Relaxed crystal structures

CsTi3O3 (C2/m), relaxed in r2SCAN:
{"group": "C2/m", "cell": {"a": 5.23, "b": 9.06, "c": 14.435, "beta": 93.41}, "sites": [["Cs", "4i", 0.7224, 0, 0.3175], ["Ti", "4i", 0.3424, 0, 0.0851], ["Ti", "8j", 0.3486, 0.3312, 0.0833], ["O", "4i", 0.0196, 0, 0.1471], ["O", "8j", 0.0254, 0.3353, 0.1471]]}

CsTi3O5 (Cmcm), relaxed in r2SCAN:
{"group": "Cmcm", "cell": {"a": 4.124, "b": 19.857, "c": 6.036}, "sites": [["Cs", "4c", 0, 0.2213, 0.25], ["Ti", "4a", 0, 0, 0], ["Ti", "4c", 0, 0.416, 0.25], ["Ti", "4c", 0, 0.5754, 0.25], ["O", "4b", 0, 0.5, 0], ["O", "4c", 0, 0.0702, 0.25], ["O", "4c", 0, 0.9293, 0.25], ["O", "8f", 0, 0.3607, 0.501]]}

Cs2Ti3O6 (P-1), relaxed in r2SCAN:
{"group": "P-1", "cell": {"a": 4.011, "b": 8.989, "c": 13.644, "alpha": 99.9, "beta": 96.96, "gamma": 90.59}, "sites": [["Cs", "2i", 0.1215, 0.3988, 0.2118], ["Cs", "2i", 0.1268, 0.9549, 0.2132], ["Ti", "2i", 0.2821, 0.9457, 0.5637], ["Ti", "2i", 0.2844, 0.617, 0.5659], ["Ti", "2i", 0.2866, 0.282, 0.57], ["O", "2i", 0.2268, 0.7455, 0.4547], ["O", "2i", 0.2276, 0.078, 0.454], ["O", "2i", 0.2276, 0.4099, 0.4558], ["O", "2i", 0.3188, 0.1232, 0.6537], ["O", "2i", 0.3204, 0.4604, 0.6555], ["O", "2i", 0.3212, 0.7917, 0.6576]]}

K2Ti3O6 (P21/m), relaxed in r2SCAN:
{"group": "P2_1/m", "cell": {"a": 8.999, "b": 4.116, "c": 8.08, "beta": 104.13}, "sites": [["K", "2e", 0.1311, 0.25, 0.423], ["K", "2e", 0.5597, 0.25, 0.3956], ["Ti", "2e", 0.0975, 0.75, 0.1022], ["Ti", "2e", 0.4252, 0.75, 0.1012], ["Ti", "2e", 0.7696, 0.75, 0.1199], ["O", "2e", 0.1079, 0.25, 0.0764], ["O", "2e", 0.4363, 0.25, 0.0704], ["O", "2e", 0.7764, 0.25, 0.0828], ["O", "2e", 0.9756, 0.75, 0.2659], ["O", "2e", 0.3111, 0.75, 0.2664], ["O", "2e", 0.6438, 0.75, 0.2688]]}
